Relaxed crystal structures

SiB6 (R-3m), relaxed in r2SCAN:
{"group": "R-3m", "cell": {"a": 4.764, "c": 21.787}, "sites": [["Si", "6c", 0, 0, 0.4467], ["B", "18h", 0.1234, 0.8766, 0.0649], ["B", "18h", 0.1963, 0.8037, 0.9852]]}

SnB6 (R-3m), relaxed in r2SCAN:
{"group": "R-3m", "cell": {"a": 4.87, "c": 24.585}, "sites": [["Sn", "6c", 0, 0, 0.4443], ["B", "18h", 0.119, 0.881, 0.0565], ["B", "18h", 0.1952, 0.8048, 0.9871]]}

GaB6 (P-3m1), relaxed in r2SCAN:
{"group": "P-3m1", "cell": {"a": 4.872, "c": 6.414}, "sites": [["Ga", "2d", "1/3", "2/3", 0.3756], ["B", "6i", 0.1183, 0.8817, 0.2169], ["B", "6i", 0.1953, 0.8047, 0.9518]]}

B6Sb (P-3m1), relaxed in r2SCAN:
{"group": "P-3m1", "cell": {"a": 4.778, "c": 8.98}, "sites": [["Sb", "2d", "1/3", "2/3", 0.3183], ["B", "6i", 0.1222, 0.8778, 0.156], ["B", "6i", 0.197, 0.803, 0.9643]]}

B6Sb (R-3m), relaxed in r2SCAN:
{"group": "R-3m", "cell": {"a": 6.444, "c": 12.062}, "sites": [["B", "18h", 0.1015, 0.8985, 0.3806], ["B", "18h", 0.1418, 0.8582, 0.5275], ["Sb", "6c", 0, 0, 0.1104]]}

SnB6 (P-3m1), relaxed in r2SCAN:
{"group": "P-3m1", "cell": {"a": 4.868, "c": 23.975}, "sites": [["Sn", "2d", "2/3", "1/3", 0.2885], ["Sn", "2d", "2/3", "1/3", 0.4051], ["Sn", "2c", 0, 0, 0.4406], ["B", "6i", 0.1188, 0.8812, 0.0567], ["B", "6i", 0.1968, 0.8032, 0.9873], ["B", "6i", 0.2148, 0.7852, 0.1174], ["B", "6i", 0.5291, 0.4709, 0.1614], ["B", "6i", 0.1371, 0.8629, 0.1873], ["B", "6i", 0.4528, 0.5472, 0.232]]}

SnB6 (P-3m1), relaxed in r2SCAN:
{"group": "P-3m1", "cell": {"a": 4.908, "c": 22.802}, "sites": [["Sn", "2d", "2/3", "1/3", 0.3019], ["Sn", "2d", "2/3", "1/3", 0.4248], ["Sn", "2d", "1/3", "2/3", 0.4459], ["B", "6i", 0.1183, 0.8817, 0.0596], ["B", "6i", 0.1961, 0.8039, 0.9867], ["B", "6i", 0.2152, 0.7848, 0.1232], ["B", "6i", 0.5284, 0.4716, 0.1696], ["B", "6i", 0.1377, 0.8623, 0.1967], ["B", "6i", 0.4519, 0.5481, 0.2436]]}

SnB6 (P3m1), relaxed in r2SCAN:
{"group": "P3m1", "cell": {"a": 4.898, "c": 30.701}, "sites": [["Sn", "1b", "1/3", "2/3", 0.2928], ["Sn", "1b", "1/3", "2/3", 0.3843], ["Sn", "1a", 0, 0, 0.4089], ["Sn", "1a", 0, 0, 0.5027], ["Sn", "1c", "2/3", "1/3", 0.5193], ["Sn", "1a", 0, 0, 0.5984], ["Sn", "1c", "2/3", "1/3", 0.6162], ["Sn", "1c", "2/3", "1/3", 0.7076], ["B", "3d", 0.7851, 0.2149, 0.1123], ["B", "3d", 0.5482, 0.4518, 0.0237], ["B", "3d", 0.8629, 0.1371, 0.0581], ["B", "3d", 0.4704, 0.5296, 0.0779], ["B", "3d", 0.1191, 0.8809, 0.249], ["B", "3d", 0.8818, 0.1182, 0.1595], ["B", "3d", 0.1953, 0.8047, 0.194], ["B", "3d", 0.8042, 0.1958, 0.2141], ["B", "3d", 0.2149, 0.7851, 0.8878], ["B", "3d", 0.4518, 0.5482, 0.9764], ["B", "3d", 0.1371, 0.8629, 0.942], ["B", "3d", 0.5296, 0.4704, 0.9222], ["B", "3d", 0.8812, 0.1188, 0.7511], ["B", "3d", 0.1182, 0.8818, 0.8405], ["B", "3d", 0.8048, 0.1952, 0.8061], ["B", "3d", 0.1957, 0.8043, 0.786]]}

GaB6 (R-3m), relaxed in r2SCAN:
{"group": "R-3m", "cell": {"a": 4.884, "c": 74.594}, "sites": [["Ga", "6c", 0, 0, 0.4504], ["Ga", "6c", 0, 0, 0.4837], ["Ga", "6c", 0, 0, 0.1433], ["Ga", "6c", 0, 0, 0.8178], ["B", "18h", 0.7852, 0.2148, 0.0462], ["B", "18h", 0.548, 0.452, 0.0098], ["B", "18h", 0.8632, 0.1368, 0.0239], ["B", "18h", 0.4701, 0.5299, 0.032], ["B", "18h", 0.1196, 0.8804, 0.1025], ["B", "18h", 0.8817, 0.1183, 0.0657], ["B", "18h", 0.1955, 0.8045, 0.0798], ["B", "18h", 0.8041, 0.1959, 0.0882]]}

GaB6 (C2/m), relaxed in r2SCAN:
{"group": "C2/m", "cell": {"a": 8.445, "b": 4.879, "c": 24.177, "beta": 90.82}, "sites": [["Ga", "4i", -0.0684, 0, 0.0477], ["Ga", "4i", 0.1534, 0, 0.135], ["Ga", "4i", 0.3807, 0, 0.9224], ["Ga", "4i", 0.3093, 0, 0.0407], ["B", "4i", 0.026, 0, 0.4011], ["B", "4i", 0.0492, 0, 0.5301], ["B", "4i", 0.2941, 0, 0.2536], ["B", "4i", 0.2912, 0, 0.6425], ["B", "4i", 0.3152, 0, 0.7719], ["B", "4i", 0.366, 0, 0.1839], ["B", "4i", 0.3664, 0, 0.5738], ["B", "4i", 0.3901, 0, 0.7027], ["B", "8j", 0.0466, 0.3205, 0.184], ["B", "8j", 0.0878, 0.2061, 0.2537], ["B", "8j", 0.0714, 0.2949, 0.5738], ["B", "8j", 0.0676, 0.3225, 0.7027], ["B", "8j", 0.1132, 0.1779, 0.6426], ["B", "8j", 0.1096, 0.2057, 0.7721], ["B", "8j", 0.2309, 0.2051, 0.4011], ["B", "8j", 0.2273, 0.178, 0.5301]]}

GeB6 (R-3m), relaxed in r2SCAN:
{"group": "R-3m", "cell": {"a": 4.857, "c": 77.979}, "sites": [["Ge", "6c", 0, 0, 0.0226], ["Ge", "6c", 0, 0, 0.0541], ["Ge", "6c", 0, 0, 0.3143], ["Ge", "6c", 0, 0, 0.3471], ["B", "18h", 0.1189, 0.8811, 0.2109], ["B", "18h", 0.1185, 0.8815, 0.4371], ["B", "18h", 0.119, 0.881, 0.824], ["B", "18h", 0.1223, 0.8777, 0.5983], ["B", "18h", 0.1364, 0.8636, 0.4771], ["B", "18h", 0.1364, 0.8636, 0.864], ["B", "18h", 0.1371, 0.8629, 0.2511], ["B", "18h", 0.1377, 0.8623, 0.0903]]}

GaB6 (C2/m), relaxed in r2SCAN:
{"group": "C2/m", "cell": {"a": 8.444, "b": 4.89, "c": 30.676, "beta": 98.79}, "sites": [["Ga", "4i", 0.8018, 0, 0.1403], ["Ga", "4i", 0.2561, 0, 0.0924], ["Ga", "4i", 0.5629, 0, 0.0709], ["Ga", "4i", 0.9315, 0, 0.0656], ["Ga", "4i", 0.3133, 0, 0.003], ["B", "4i", 0.0349, 0, 0.1792], ["B", "8j", 0.2151, 0.1794, 0.1792], ["B", "4i", 0.3235, 0, 0.2696], ["B", "8j", 0.146, 0.1773, 0.2696], ["B", "4i", 0.3709, 0, 0.2144], ["B", "8j", 0.0762, 0.294, 0.2142], ["B", "4i", -0.0098, 0, 0.2347], ["B", "8j", 0.2839, 0.2935, 0.2348], ["B", "4i", 0.4465, 0, 0.3175], ["B", "8j", 0.6245, 0.1778, 0.3175], ["B", "4i", 0.7337, 0, 0.4072], ["B", "8j", 0.5556, 0.1778, 0.4072], ["B", "4i", 0.7813, 0, 0.3523], ["B", "8j", 0.4862, 0.2945, 0.3524], ["B", "4i", 0.3989, 0, 0.3724], ["B", "8j", 0.694, 0.2945, 0.3723], ["B", "4i", 0.8563, 0, 0.4552], ["B", "8j", 0.0345, 0.1779, 0.4552], ["B", "4i", 0.1912, 0, 0.49], ["B", "8j", 0.8961, 0.2945, 0.49]]}

GaB6 (R-3m), relaxed in r2SCAN:
{"group": "R-3m", "cell": {"a": 6.272, "c": 11.935}, "sites": [["Ga", "6c", 0, 0, 0.131], ["B", "18h", 0.1039, 0.8961, 0.3802], ["B", "18h", 0.1442, 0.8558, 0.5281]]}
